Relaxed structures from a DFT study of randomly placed P atoms on Rh sites in Rh (Fm-3m); 5.8 per 100 lattice sites

They can include metastable forms, forms that only their symmetry keeps from distorting, and reference structures, such as a clean host or a free molecule. Many lattices were held, and may come from another functional. Learned potentials proposed many of the starting structures, and made any amorphous part.

A periodic cell (12 P and 196 Rh atoms), relaxed in PBEsol with the lattice free:
208
Lattice="3.7622 -9.4092 9.4358 3.772 -7.5429 -11.3424 13.1717 5.6451 -0.0021" pbc="T T T"
Rh 5.646 -7.545 -9.463
Rh 7.561 -5.689 -9.462
Rh 11.298 -5.646 -9.479
Rh 16.931 -3.779 -9.456
Rh 13.165 -3.743 -9.477
Rh 15.043 -1.878 -9.459
Rh 8.931 -3.417 -8.965
Rh 9.433 -9.457 -7.615
Rh 5.655 -9.423 -7.575
Rh 3.768 -7.551 -7.557
Rh 7.559 -7.555 -7.568
Rh 11.328 -7.58 -7.612
Rh 5.683 -5.657 -7.582
Rh 9.449 -5.747 -7.582
Rh 13.178 -5.675 -7.576
Rh 16.932 -5.678 -7.569
Rh 11.307 -3.828 -7.592
Rh 15.054 -3.796 -7.589
Rh 13.177 -1.897 -7.553
Rh 15.059 -0.01 -7.568
P 7.274 -3.911 -7.308
Rh 9.313 -3.713 -5.861
Rh 5.666 -11.301 -5.689
Rh 9.423 -11.278 -5.69
Rh 7.575 -9.393 -5.69
Rh 5.647 -7.583 -5.661
Rh 13.165 -7.566 -5.706
Rh 16.954 -7.537 -5.694
Rh 3.749 -5.671 -5.655
Rh 7.545 -5.704 -5.67
Rh 11.264 -5.68 -5.696
Rh 15.063 -5.663 -5.674
Rh 1.891 -3.775 -5.653
Rh 13.183 -3.787 -5.693
Rh 16.966 -3.786 -5.672
Rh 11.292 -1.915 -5.681
Rh 15.055 -1.907 -5.678
Rh 11.123 -9.243 -5.63
P 9.411 -7.437 -5.646
Rh 5.618 -3.777 -5.622
Rh 7.501 -1.883 -5.625
Rh 13.213 0.001 -5.643
P 15.18 -0.129 -3.883
Rh 9.446 -13.174 -3.821
Rh 7.488 -11.258 -3.799
Rh 11.325 -11.264 -3.818
Rh 15.07 -11.315 -3.811
P 5.612 -9.509 -3.816
Rh 9.38 -9.4 -3.763
Rh 13.17 -9.432 -3.815
Rh 16.951 -9.422 -3.822
Rh 7.497 -7.573 -3.77
Rh 15.056 -7.565 -3.82
Rh 18.836 -7.554 -3.79
Rh 3.763 -7.546 -3.78
Rh 11.271 -7.497 -3.779
Rh 5.644 -5.66 -3.778
Rh 9.396 -5.659 -3.809
Rh 13.177 -5.657 -3.812
Rh 16.969 -5.646 -3.794
Rh 3.702 -3.807 -3.762
Rh 7.53 -3.762 -3.757
Rh 11.274 -3.783 -3.817
Rh 15.054 -3.787 -3.796
Rh 9.388 -1.906 -3.764
Rh 13.215 -1.87 -3.778
Rh 11.301 -0.008 -3.782
Rh 13.203 1.864 -3.767
Rh 5.654 -1.871 -3.729
Rh 7.518 -0.008 -3.748
Rh 7.548 -16.937 -1.909
Rh 9.418 -15.048 -1.903
Rh 7.551 -13.179 -1.901
Rh 11.319 -13.208 -1.922
Rh 15.068 -13.141 -1.872
P 17.073 -11.362 -1.886
Rh 5.658 -11.305 -1.904
Rh 9.415 -11.306 -1.903
Rh 15.142 -9.532 -1.948
Rh 7.506 -9.416 -1.889
Rh 11.319 -9.403 -1.9
Rh 18.788 -9.44 -1.905
Rh 16.901 -7.561 -1.887
Rh 5.635 -7.544 -1.896
Rh 9.406 -7.529 -1.883
Rh 13.199 -7.5 -1.95
Rh 3.691 -5.67 -1.902
Rh 7.52 -5.663 -1.9
Rh 11.306 -5.669 -1.913
Rh 15.07 -5.66 -1.914
Rh 1.878 -3.753 -1.886
Rh 5.63 -3.783 -1.899
Rh 9.419 -3.772 -1.904
Rh 13.157 -3.783 -1.908
Rh 16.973 -3.776 -1.921
Rh 3.77 -1.88 -1.888
P 7.509 -1.911 -1.891
Rh 11.312 -1.89 -1.913
Rh 15.049 -1.9 -1.891
Rh 5.64 0.033 -1.882
Rh 9.416 -0.003 -1.902
Rh 13.212 -0.006 -1.892
Rh 11.31 1.886 -1.89
Rh 13.162 3.761 -1.889
Rh 13.14 -11.3 -1.826
P 11.155 -11.131 -0.274
Rh 13.384 -9.211 -0.072
P 15.132 -7.472 -0.087
Rh 7.54 -3.755 -0.053
Rh 7.539 -15.063 -0.017
Rh 9.543 -13.126 0.032
Rh 7.539 -11.306 -0.006
Rh 5.652 -9.421 0.011
Rh 9.432 -9.417 0.01
Rh 16.897 -9.413 0.001
Rh 18.831 -7.556 -0.011
Rh 3.75 -7.536 -0.023
Rh 7.519 -7.532 -0.007
Rh 11.32 -7.548 -0.005
Rh 5.641 -5.655 -0.008
Rh 9.426 -5.663 -0.017
Rh 13.217 -5.692 -0.019
Rh 16.934 -5.673 -0.016
Rh 3.721 -3.808 -0.03
Rh 11.307 -3.774 -0.013
Rh 15.051 -3.78 -0.01
Rh 1.878 -1.87 -0.007
Rh 5.671 -1.894 -0.05
Rh 9.423 -1.895 -0.043
Rh 13.185 -1.875 -0.012
Rh 3.773 0.013 -0.008
Rh 7.534 -0.023 -0.042
Rh 11.287 -0.005 -0.001
Rh 13.207 1.845 -0.007
Rh 5.666 1.913 0.036
Rh 9.406 1.883 -0.008
Rh 11.277 3.789 -0.007
Rh 14.967 -11.303 0.064
P 14.988 0.073 0.08
Rh 11.496 -9.692 1.702
Rh 5.646 -3.784 1.84
Rh 9.438 -3.795 1.841
Rh 5.666 -0.014 1.848
Rh 7.538 -13.194 1.874
Rh 5.672 -11.295 1.879
Rh 9.431 -11.333 1.911
Rh 7.538 -9.408 1.889
Rh 15.083 -9.392 1.915
Rh 9.438 -7.556 1.87
Rh 5.651 -7.531 1.888
Rh 13.178 -7.535 1.896
Rh 16.95 -7.527 1.881
Rh 3.748 -5.658 1.852
Rh 11.318 -5.671 1.87
Rh 15.062 -5.681 1.859
Rh 7.54 -5.628 1.902
Rh 1.884 -3.763 1.882
Rh 13.181 -3.779 1.87
Rh 16.939 -3.774 1.88
Rh 3.764 -1.88 1.87
Rh 7.56 -1.913 1.872
Rh 11.254 -1.886 1.914
Rh 15.054 -1.876 1.858
Rh 9.42 -0.015 1.867
Rh 13.174 -0.01 1.874
Rh 11.289 1.882 1.877
P 13.439 -11.122 2.012
Rh 9.448 -5.665 3.716
P 7.275 -3.791 3.657
Rh 11.317 -3.788 3.739
Rh 7.539 -11.296 3.78
Rh 5.652 -9.414 3.775
Rh 9.434 -9.412 3.751
Rh 13.169 -9.414 3.789
Rh 11.303 -7.552 3.754
Rh 3.764 -7.536 3.759
Rh 7.548 -7.512 3.767
Rh 15.072 -7.527 3.783
Rh 13.185 -5.659 3.771
Rh 16.94 -5.657 3.759
Rh 5.643 -5.642 3.774
Rh 3.763 -3.76 3.76
Rh 15.056 -3.769 3.77
Rh 13.156 -1.879 3.753
Rh 11.254 -0.016 3.77
Rh 15.063 -0.011 3.752
Rh 9.171 -2.279 3.977
Rh 7.631 -5.472 5.547
Rh 5.652 -7.511 5.65
Rh 9.414 -7.511 5.636
Rh 11.262 -5.623 5.641
Rh 13.18 -3.768 5.642
Rh 11.257 -1.896 5.629
Rh 15.06 -1.881 5.637
Rh 5.654 -11.282 5.653
Rh 7.537 -9.383 5.655
Rh 13.185 -7.532 5.66
Rh 3.769 -5.642 5.663
Rh 15.059 -5.639 5.666
Rh 16.948 -3.761 5.651
P 9.551 -3.794 5.918
Rh 5.651 -9.406 7.536
Rh 3.775 -7.517 7.549
Rh 7.523 -7.497 7.527
Rh 11.296 -7.517 7.55
Rh 9.408 -5.65 7.56
Rh 13.161 -5.633 7.568
Rh 15.034 -3.749 7.555

A periodic cell (12 P and 196 Rh atoms), relaxed in PBEsol with the lattice free:
208
Lattice="3.7993 -7.5145 -11.2506 -11.3741 3.7872 -7.5123 7.5861 11.3163 -3.7841" pbc="T T T"
Rh -1.814 3.829 -20.716
Rh 0.028 5.716 -20.684
Rh -3.723 1.975 -20.595
P -3.869 3.901 -18.941
Rh -3.703 0.005 -18.754
Rh 0.045 3.846 -18.819
Rh -1.86 5.696 -18.844
Rh 1.9 5.724 -18.82
Rh -0.004 7.6 -18.776
Rh -5.681 -1.854 -18.746
Rh -2.057 2.312 -18.563
Rh -3.708 5.582 -17.036
Rh -5.672 -3.736 -16.903
Rh -7.606 -1.859 -16.887
Rh -3.771 -1.856 -16.893
Rh -5.74 -0.022 -16.871
Rh -1.871 0.046 -16.908
Rh -3.887 1.798 -16.875
Rh -0.003 1.938 -16.922
Rh 3.682 1.969 -16.937
Rh 1.882 3.843 -16.921
Rh 5.624 3.783 -16.923
Rh -0.026 5.667 -16.933
Rh 3.787 5.684 -16.917
Rh -1.882 7.563 -16.947
Rh 1.909 7.556 -16.914
P 0.038 9.693 -16.866
Rh -1.881 11.337 -16.922
P -1.773 3.787 -16.612
P 0.064 -3.624 -15.112
Rh 7.523 3.702 -15.149
Rh -3.783 3.77 -15.105
Rh -5.64 5.65 -15.117
Rh -1.894 5.681 -15.056
Rh 5.683 5.679 -15.05
Rh -3.761 7.544 -15.08
Rh 0.006 7.572 -15.063
Rh -1.852 9.448 -15.09
Rh 1.859 9.457 -15.085
Rh -3.793 -3.742 -15.017
Rh -5.722 -1.885 -14.984
Rh -1.887 -1.865 -15.023
Rh 1.902 -1.84 -15.008
Rh -7.598 0.013 -14.994
Rh -3.816 0.012 -15.013
Rh -0.002 0.042 -15.023
Rh 3.84 0.08 -15.028
Rh -5.705 1.918 -15.043
Rh -1.9 1.907 -15.038
Rh 1.877 1.928 -15.022
Rh 0.014 3.803 -15.018
Rh 3.772 3.803 -15.049
Rh 11.373 3.81 -15.026
Rh 1.883 5.693 -15.022
Rh 3.781 7.577 -15.031
P 5.615 1.758 -14.522
Rh -0.051 -5.619 -13.159
Rh -1.908 -3.743 -13.155
Rh 1.751 -3.724 -13.186
Rh -0.03 -1.855 -13.153
Rh 7.545 1.804 -13.183
Rh -3.783 1.916 -13.164
Rh -1.911 3.793 -13.163
Rh 5.687 3.792 -13.216
Rh 9.444 3.771 -13.186
Rh -3.771 5.672 -13.171
Rh 0.004 5.691 -13.151
Rh 3.788 5.68 -13.161
Rh 7.554 5.669 -13.171
Rh -5.594 7.549 -13.199
Rh -1.882 7.571 -13.168
Rh 1.904 7.577 -13.165
Rh 5.67 7.577 -13.162
Rh -3.748 9.425 -13.188
Rh 0.005 9.45 -13.169
Rh -1.892 11.351 -13.188
Rh -3.802 -1.86 -13.145
Rh 3.711 -1.827 -13.103
Rh -5.697 0.034 -13.138
Rh -1.904 0.007 -13.134
Rh 1.908 0.048 -13.107
Rh 0.009 1.906 -13.144
Rh 3.76 1.927 -13.111
Rh -7.623 1.977 -13.125
Rh -5.66 3.795 -13.144
Rh 1.907 3.805 -13.129
Rh 5.575 -0.035 -12.859
Rh 3.719 -3.93 -11.43
Rh 5.657 -2.227 -11.389
Rh -1.858 13.238 -11.363
Rh 1.829 -5.661 -11.251
Rh -0.038 -3.752 -11.25
Rh -1.907 -1.856 -11.253
Rh 1.858 -1.881 -11.269
Rh -3.782 0.013 -11.263
Rh -0.016 0.035 -11.259
Rh -9.5 1.943 -11.266
Rh -5.658 1.895 -11.262
Rh -1.896 1.91 -11.272
Rh 5.685 2.046 -11.276
Rh -3.778 3.8 -11.279
Rh -0.011 3.806 -11.283
Rh 7.601 3.794 -11.297
Rh -5.671 5.694 -11.264
Rh -1.872 5.672 -11.275
Rh 1.899 5.682 -11.264
Rh 5.689 5.675 -11.277
Rh 9.465 5.658 -11.287
Rh -3.752 7.545 -11.265
Rh 0.013 7.564 -11.284
Rh 3.787 7.563 -11.27
Rh 7.589 7.564 -11.3
Rh -5.58 9.41 -11.298
Rh -1.877 9.449 -11.29
Rh 1.899 9.453 -11.284
Rh -3.756 11.34 -11.297
Rh 0.006 11.352 -11.32
Rh -7.589 0.076 -11.238
Rh 1.865 1.94 -11.239
Rh -7.523 3.705 -11.155
Rh 3.773 3.84 -11.248
P 3.674 -0.057 -11.141
Rh 5.771 -0.057 -9.713
Rh 3.81 -1.858 -9.486
Rh 3.82 1.855 -9.466
Rh -7.685 5.788 -9.464
Rh -1.889 11.34 -9.451
Rh 0.004 13.232 -9.451
Rh 1.892 -3.759 -9.398
Rh -3.79 -1.856 -9.366
Rh 0 -1.859 -9.37
Rh -5.694 0.037 -9.396
Rh -1.895 0.025 -9.376
Rh 1.893 0.025 -9.409
Rh -3.777 1.899 -9.388
Rh -0.003 1.911 -9.371
Rh -5.633 3.803 -9.381
Rh -1.889 3.794 -9.377
Rh 1.895 3.81 -9.364
Rh 5.686 3.798 -9.379
Rh -9.561 3.877 -9.431
Rh -3.771 5.686 -9.38
Rh 0.008 5.681 -9.384
Rh 3.801 5.696 -9.359
Rh 7.587 5.667 -9.412
Rh 1.897 7.543 -9.371
Rh -5.66 7.57 -9.385
Rh -1.884 7.552 -9.39
Rh 5.682 7.553 -9.4
Rh -3.788 9.438 -9.375
Rh -0.003 9.43 -9.412
Rh 3.784 9.445 -9.405
Rh 1.9 11.36 -9.433
P -7.455 1.931 -9.316
Rh -7.594 3.783 -7.603
Rh -1.906 9.453 -7.555
Rh 1.842 9.486 -7.606
Rh -0.03 11.348 -7.571
Rh -1.9 -1.867 -7.489
Rh 1.897 -1.865 -7.511
Rh -3.792 0.021 -7.494
Rh 3.83 0.011 -7.548
Rh -5.68 1.912 -7.529
Rh -1.897 1.901 -7.504
Rh 1.905 1.893 -7.482
Rh -3.779 3.782 -7.505
Rh 0.007 3.803 -7.506
Rh 3.802 3.809 -7.479
Rh -5.688 5.669 -7.521
Rh -1.881 5.675 -7.5
Rh 5.686 5.685 -7.49
Rh 7.592 7.549 -7.546
Rh -3.786 7.576 -7.517
Rh 0.028 7.561 -7.481
Rh 5.672 9.421 -7.533
Rh 3.768 11.275 -7.493
Rh 1.889 13.203 -7.543
Rh 0.016 0.031 -7.448
Rh 1.903 5.705 -7.421
Rh 3.744 7.551 -7.372
P 2.046 -0.006 -5.874
Rh 3.901 1.898 -5.696
P 3.67 5.575 -5.734
Rh 7.598 9.434 -5.679
P 4.121 9.517 -5.705
Rh 5.716 11.368 -5.67
Rh -0.002 -1.876 -5.63
Rh -1.905 0.015 -5.62
Rh -3.769 1.946 -5.57
Rh -0.057 1.933 -5.61
Rh -5.679 3.773 -5.622
Rh -1.873 3.802 -5.587
Rh 1.848 3.783 -5.597
Rh -3.79 5.646 -5.629
Rh 0.005 5.683 -5.583
Rh -1.879 7.541 -5.637
Rh 5.747 7.533 -5.643
Rh 2.123 8.302 -5.356
Rh 1.981 1.64 -4.057
Rh 3.85 3.853 -3.877
Rh -0.029 0.018 -3.778
Rh 3.883 7.343 -3.821
Rh 5.655 9.407 -3.82
Rh -1.9 1.905 -3.739
Rh 1.877 5.662 -3.73
Rh 0.238 3.485 -3.294
P 2.244 3.939 -2.086
P -0.03 1.665 -1.764

A periodic cell (12 P and 196 Rh atoms), relaxed in PBEsol with the lattice free:
208
Lattice="-0.022 7.552 11.3167 0.0202 -11.2913 7.5201 15.1015 -0.0324 -0.0079" pbc="T T T"
Rh 11.346 -0.06 0.028
Rh 0.015 -1.895 1.887
Rh 3.79 -1.895 1.903
Rh 7.552 -1.88 1.889
P 11.083 -1.739 1.903
Rh 1.883 -0.023 1.9
Rh 5.703 0.011 1.884
Rh 9.415 0.023 1.883
Rh 13.216 -0.043 1.875
Rh 11.344 -3.775 3.73
Rh 13.192 -1.917 3.717
Rh 11.334 -0.024 3.748
Rh 5.693 1.886 3.729
Rh 9.403 1.915 3.729
Rh 1.92 -5.652 3.794
Rh 5.655 -5.656 3.798
Rh 13.215 -5.672 3.762
Rh 9.46 -5.647 3.758
Rh 0.013 -3.757 3.796
Rh 3.792 -3.784 3.784
Rh 7.547 -3.761 3.775
Rh 1.868 -1.902 3.817
Rh 5.667 -1.888 3.771
Rh 9.46 -1.894 3.76
Rh -0.002 -0.012 3.8
Rh 3.783 -0.022 3.786
Rh 7.54 0.017 3.768
Rh 1.88 1.894 3.759
Rh 13.218 1.871 3.762
P 14.91 -1.885 5.419
Rh 9.466 -7.563 5.641
Rh 13.232 -7.567 5.629
Rh 0.014 -5.66 5.627
Rh 7.58 -5.652 5.642
Rh 9.445 -3.792 5.639
Rh 13.227 -3.788 5.624
Rh 11.321 -1.918 5.649
Rh 5.648 0.003 5.639
Rh 9.445 -0.005 5.633
Rh 13.214 -0.023 5.643
Rh 3.765 1.887 5.636
Rh 7.541 1.875 5.647
Rh 11.316 1.895 5.649
Rh 5.666 -7.551 5.658
Rh 1.923 -7.547 5.669
Rh 11.312 -5.675 5.656
Rh 1.956 -3.786 5.704
Rh 5.642 -3.791 5.712
Rh 3.783 -1.892 5.679
Rh 7.537 -1.888 5.655
Rh 1.867 -0.025 5.677
Rh -0.005 1.911 5.668
Rh 5.632 3.756 5.653
Rh 13.234 3.76 5.668
Rh 3.793 -5.692 5.81
P 7.514 -7.5 7.227
P 3.732 -7.655 7.405
Rh 7.578 -11.286 7.528
Rh 1.904 -9.496 7.488
Rh 9.535 -9.499 7.455
Rh 13.252 -9.435 7.536
Rh 0.022 -7.561 7.513
Rh 11.368 -7.56 7.536
Rh 13.241 -5.675 7.512
Rh 7.585 -3.769 7.544
Rh 11.333 -3.818 7.509
Rh 0.022 -3.67 7.458
P 3.738 -3.739 7.535
Rh 5.659 -1.899 7.541
Rh 9.445 -1.88 7.544
Rh 13.257 -1.91 7.467
Rh 0.011 -0.001 7.539
Rh 7.534 -0.003 7.531
Rh 11.334 -0.031 7.517
Rh 1.884 1.885 7.538
Rh 5.656 1.887 7.532
Rh 9.432 1.855 7.55
Rh 3.77 3.763 7.525
Rh 7.541 3.759 7.54
Rh 5.676 -9.4 7.556
Rh 5.782 -5.716 7.557
Rh 1.758 -5.641 7.569
Rh 1.91 -1.862 7.552
Rh 3.755 0.01 7.561
Rh 13.181 1.86 7.554
Rh 11.308 3.718 7.553
Rh -0.013 3.803 7.568
Rh 9.35 -5.836 7.662
Rh 7.749 -8.913 9.172
Rh 2.097 -7.601 9.225
P 15.071 -5.433 9.206
P 9.285 -0.024 9.213
Rh 3.773 -5.563 9.293
Rh 11.402 -1.956 9.336
Rh 3.82 -9.49 9.424
Rh 0.054 -9.403 9.401
Rh 11.367 -9.403 9.399
Rh 5.575 -7.492 9.42
Rh 11.372 -5.639 9.414
Rh 5.659 -3.758 9.399
Rh 9.448 -3.77 9.427
Rh 13.3 -3.815 9.404
Rh 1.877 -3.749 9.413
Rh 3.788 -1.892 9.405
Rh 7.57 -1.865 9.433
Rh 0.031 -1.823 9.415
Rh 5.645 0.012 9.429
Rh 13.217 -0.039 9.392
Rh 0.016 1.877 9.412
Rh 3.751 1.88 9.425
Rh 7.556 1.858 9.435
Rh 9.429 3.749 9.428
Rh 13.179 3.724 9.434
Rh 1.871 3.796 9.411
Rh 5.64 3.771 9.417
Rh 3.766 5.644 9.42
Rh 7.507 5.645 9.416
Rh 11.304 5.615 9.417
P 9.763 -7.531 9.495
Rh 13.487 -7.393 9.537
Rh 7.516 -5.619 9.489
P 1.882 0.089 9.475
Rh 11.151 1.576 9.587
P 14.807 5.542 9.583
Rh 1.528 -5.853 11.078
Rh 9.613 -1.595 11.136
P 0.055 -7.809 11.319
Rh 3.758 -7.488 11.273
Rh 7.518 -7.491 11.339
Rh 11.37 -7.528 11.296
Rh 9.454 -5.679 11.277
Rh 5.624 -5.618 11.307
Rh 3.742 -3.768 11.296
Rh 15.094 -3.755 11.314
Rh 7.571 -3.734 11.303
Rh 11.315 -3.744 11.3
Rh 5.653 -1.88 11.307
Rh 13.189 -1.867 11.286
Rh 1.893 -1.847 11.289
Rh 0.013 0.011 11.311
Rh 3.758 0.009 11.291
Rh 7.52 0.017 11.316
Rh 1.88 1.891 11.305
Rh 5.649 1.905 11.313
Rh 13.2 1.856 11.291
Rh 11.302 3.74 11.318
Rh -0.002 3.796 11.284
Rh 3.759 3.772 11.323
Rh 7.523 3.784 11.309
Rh 1.883 5.648 11.312
Rh 9.428 5.647 11.324
Rh 5.651 5.655 11.329
Rh -0.017 7.468 11.263
Rh 3.761 7.509 11.321
Rh 13.178 -5.599 11.369
Rh 9.351 1.934 11.372
Rh 13.158 5.612 11.354
P 11.514 0 11.477
Rh 1.889 -7.503 13.147
Rh 9.436 -7.529 13.171
Rh 3.757 -5.635 13.165
Rh 7.552 -5.629 13.179
Rh 11.324 -5.648 13.202
Rh 15.087 -5.649 13.198
Rh 1.884 -3.78 13.157
Rh 5.665 -3.75 13.175
Rh 9.434 -3.737 13.165
Rh 13.208 -3.749 13.198
Rh 0.004 -1.864 13.197
Rh 3.771 -1.878 13.178
Rh 7.572 -1.877 13.159
Rh 11.307 -1.878 13.175
Rh 1.88 0.024 13.211
Rh 5.664 0.013 13.208
Rh 9.406 0.027 13.21
Rh 13.209 -0.013 13.208
Rh 11.309 1.844 13.158
Rh -0.005 1.895 13.207
Rh 3.768 1.898 13.205
Rh 7.51 1.904 13.225
Rh 13.202 3.734 13.186
Rh 1.878 3.784 13.221
Rh 5.65 3.773 13.211
Rh 9.439 3.796 13.208
Rh 1.897 -5.634 15.048
Rh 5.663 -5.639 15.049
Rh 3.779 -3.765 15.047
Rh 13.241 -5.656 15.098
Rh 9.447 -5.644 15.055
Rh 0.014 -3.757 15.086
Rh 7.549 -3.762 15.058
Rh 11.331 -3.77 15.073
Rh 1.896 -1.883 15.064
Rh 5.67 -1.886 15.066
Rh 9.428 -1.897 15.067
Rh 13.213 -1.898 15.071
Rh 0.003 0.014 15.085
Rh 3.772 0.006 15.057
Rh 7.547 0.006 15.073
Rh 11.323 -0.004 15.068
Rh 1.9 -3.792 16.924
Rh 9.442 -3.789 16.94
Rh 0.003 -1.892 16.943
Rh 11.34 -1.881 16.933
Rh 5.664 -3.753 16.956
Rh 13.216 -3.786 16.959
Rh 3.783 -1.872 16.966
Rh 7.548 -1.86 16.978
